Relaxed structures: TlAt

Films of TlAt with (001) faces were cut to different thicknesses. Each has the bulk's composition, and bare surfaces. The in-plane lattice was held at the bulk's, and all atoms relaxed.

TlAt (Fm-3m), relaxed in HSE06 (our DFT code):
{"group": "Fm-3m", "cell": {"a": 7.21}, "sites": [["At", "4b", 0, 0, 0.5], ["Tl", "4a", 0, 0, 0]]}

TlAt (Fm-3m), relaxed in r2SCAN+rVV10+SOC (our DFT code):
{"group": "Fm-3m", "cell": {"a": 7.028}, "sites": [["At", "4b", 0, 0, 0.5], ["Tl", "4a", 0, 0, 0]]}

The (001) surface of TlAt (Fm-3m), 3.5 Å film, relaxed in HSE06 (our DFT code):
2
Lattice="5.0974 0 0 0 5.0974 0 0 0 13" pbc="T T F"
At 0 0 6.5
Tl 2.549 2.549 6.5

The (001) surface of TlAt (Fm-3m), 3.5 Å film, relaxed in PBEsol (ABINIT):
2
Lattice="4.9309 0 0 0 4.9309 0 0 0 13" pbc="T T F"
At 0 0 6.5
Tl 2.465 2.465 6.5

The (001) surface of TlAt (Fm-3m), 3.5 Å film, relaxed in r2SCAN (our DFT code):
2
Lattice="5.0643 0 0 0 5.0643 0 0 0 13" pbc="T T F"
At 0 0 6.5
Tl 2.532 2.532 6.5

The (001) surface of TlAt (Fm-3m), 3.5 Å film, relaxed in PBEsol+SOC (our DFT code):
2
Lattice="4.9185 0 0 0 4.9185 0 0 0 13" pbc="T T F"
At 0 0 6.5
Tl 2.459 2.459 6.5

The (001) surface of TlAt (Fm-3m), 3.5 Å film, relaxed in r2SCAN+rVV10+SOC (our DFT code):
2
Lattice="4.9703 0 0 0 4.9703 0 0 0 13" pbc="T T F"
At 0 0 6.5
Tl 2.485 2.485 6.5

The (001) surface of TlAt (Fm-3m), 7.0 Å film, relaxed in HSE06 (our DFT code):
4
Lattice="5.0974 0 0 0 5.0974 0 0 0 16.4915" pbc="T T F"
At 0 0 6.546
Tl 2.549 2.549 6.565
Tl 0 0 9.927
At 2.549 2.549 9.945

The (001) surface of TlAt (Fm-3m), 7.0 Å film, relaxed in PBEsol (ABINIT):
4
Lattice="4.9309 0 0 0 4.9309 0 0 0 16.4915" pbc="T T F"
At 0 0 6.582
Tl 2.465 2.465 6.597
Tl 0 0 9.894
At 2.465 2.465 9.91

The (001) surface of TlAt (Fm-3m), 7.0 Å film, relaxed in r2SCAN (our DFT code):
4
Lattice="5.0643 0 0 0 5.0643 0 0 0 16.4915" pbc="T T F"
Tl 2.532 2.532 6.538
At 0 0 6.59
At 2.532 2.532 9.901
Tl 0 0 9.954

The (001) surface of TlAt (Fm-3m), 7.0 Å film, relaxed in PBEsol+SOC (our DFT code):
4
Lattice="4.9185 0 0 0 4.9185 0 0 0 16.4915" pbc="T T F"
At 0 0 6.461
Tl 2.459 2.459 6.712
Tl 0 0 9.779
At 2.459 2.459 10.03

The (001) surface of TlAt (Fm-3m), 7.0 Å film, relaxed in r2SCAN+rVV10+SOC (our DFT code):
4
Lattice="4.9703 0 0 0 4.9703 0 0 0 16.4915" pbc="T T F"
At 0 0 6.554
Tl 2.485 2.485 6.598
Tl 0 0 9.893
At 2.485 2.485 9.938

The (001) surface of TlAt (Fm-3m), 10.5 Å film, relaxed in HSE06 (our DFT code):
6
Lattice="5.0974 0 0 0 5.0974 0 0 0 19.983" pbc="T T F"
At 0 0 6.43
Tl 2.549 2.549 6.5
Tl 0 0 9.992
At 2.549 2.549 9.992
Tl 2.549 2.549 13.484
At 0 0 13.553

The (001) surface of TlAt (Fm-3m), 10.5 Å film, relaxed in PBEsol (ABINIT):
6
Lattice="4.9309 0 0 0 4.9309 0 0 0 19.983" pbc="T T F"
At 0 0 6.529
Tl 2.465 2.465 6.6
Tl 0 0 9.992
At 2.465 2.465 9.992
Tl 2.465 2.465 13.383
At 0 0 13.454

The (001) surface of TlAt (Fm-3m), 10.5 Å film, relaxed in r2SCAN (our DFT code):
6
Lattice="5.0643 0 0 0 5.0643 0 0 0 19.983" pbc="T T F"
At 0 0 6.455
Tl 2.532 2.532 6.516
Tl 0 0 9.992
At 2.532 2.532 9.992
At 0 0 13.529
Tl 2.532 2.532 13.467

The (001) surface of TlAt (Fm-3m), 10.5 Å film, relaxed in PBEsol+SOC (our DFT code):
6
Lattice="4.9185 0 0 0 4.9185 0 0 0 19.983" pbc="T T F"
At 0 0 6.527
Tl 2.459 2.459 6.621
Tl 0 0 9.992
At 2.459 2.459 9.992
Tl 2.459 2.459 13.362
At 0 0 13.456

The (001) surface of TlAt (Fm-3m), 10.5 Å film, relaxed in r2SCAN+rVV10+SOC (our DFT code):
6
Lattice="4.9703 0 0 0 4.9703 0 0 0 19.983" pbc="T T F"
At 0 0 6.499
Tl 2.485 2.485 6.572
Tl 0 0 9.992
At 2.485 2.485 9.992
Tl 2.485 2.485 13.411
At 0 0 13.484

The (001) surface of TlAt (Fm-3m), 14.0 Å film, relaxed in HSE06 (our DFT code):
8
Lattice="5.0974 0 0 0 5.0974 0 0 0 23.4745" pbc="T T F"
At 0 0 6.397
Tl 2.549 2.549 6.434
Tl 0 0 9.877
At 2.549 2.549 9.874
At 0 0 13.601
Tl 2.549 2.549 13.598
Tl 0 0 17.04
At 2.549 2.549 17.078

The (001) surface of TlAt (Fm-3m), 14.0 Å film, relaxed in PBEsol (ABINIT):
8
Lattice="4.9309 0 0 0 4.9309 0 0 0 23.4745" pbc="T T F"
At 0 0 6.552
Tl 2.465 2.465 6.598
Tl 0 0 9.955
At 2.465 2.465 9.959
At 0 0 13.515
Tl 2.465 2.465 13.52
Tl 0 0 16.876
At 2.465 2.465 16.923

The (001) surface of TlAt (Fm-3m), 14.0 Å film, relaxed in r2SCAN (our DFT code):
8
Lattice="5.0643 0 0 0 5.0643 0 0 0 23.4745" pbc="T T F"
At 0 0 6.447
Tl 2.532 2.532 6.457
Tl 0 0 9.913
At 2.532 2.532 9.884
At 0 0 13.59
Tl 2.532 2.532 13.562
Tl 0 0 17.018
At 2.532 2.532 17.027

The (001) surface of TlAt (Fm-3m), 14.0 Å film, relaxed in PBEsol+SOC (our DFT code):
8
Lattice="4.9185 0 0 0 4.9185 0 0 0 23.4745" pbc="T T F"
At 0 0 6.477
Tl 2.459 2.459 6.693
Tl 0 0 9.883
At 2.459 2.459 10.051
At 0 0 13.424
Tl 2.459 2.459 13.592
Tl 0 0 16.782
At 2.459 2.459 16.998

The (001) surface of TlAt (Fm-3m), 14.0 Å film, relaxed in r2SCAN+rVV10+SOC (our DFT code):
8
Lattice="4.9703 0 0 0 4.9703 0 0 0 23.4745" pbc="T T F"
At 0 0 6.484
Tl 2.485 2.485 6.571
Tl 0 0 9.922
At 2.485 2.485 9.967
At 0 0 13.508
Tl 2.485 2.485 13.553
Tl 0 0 16.903
At 2.485 2.485 16.991
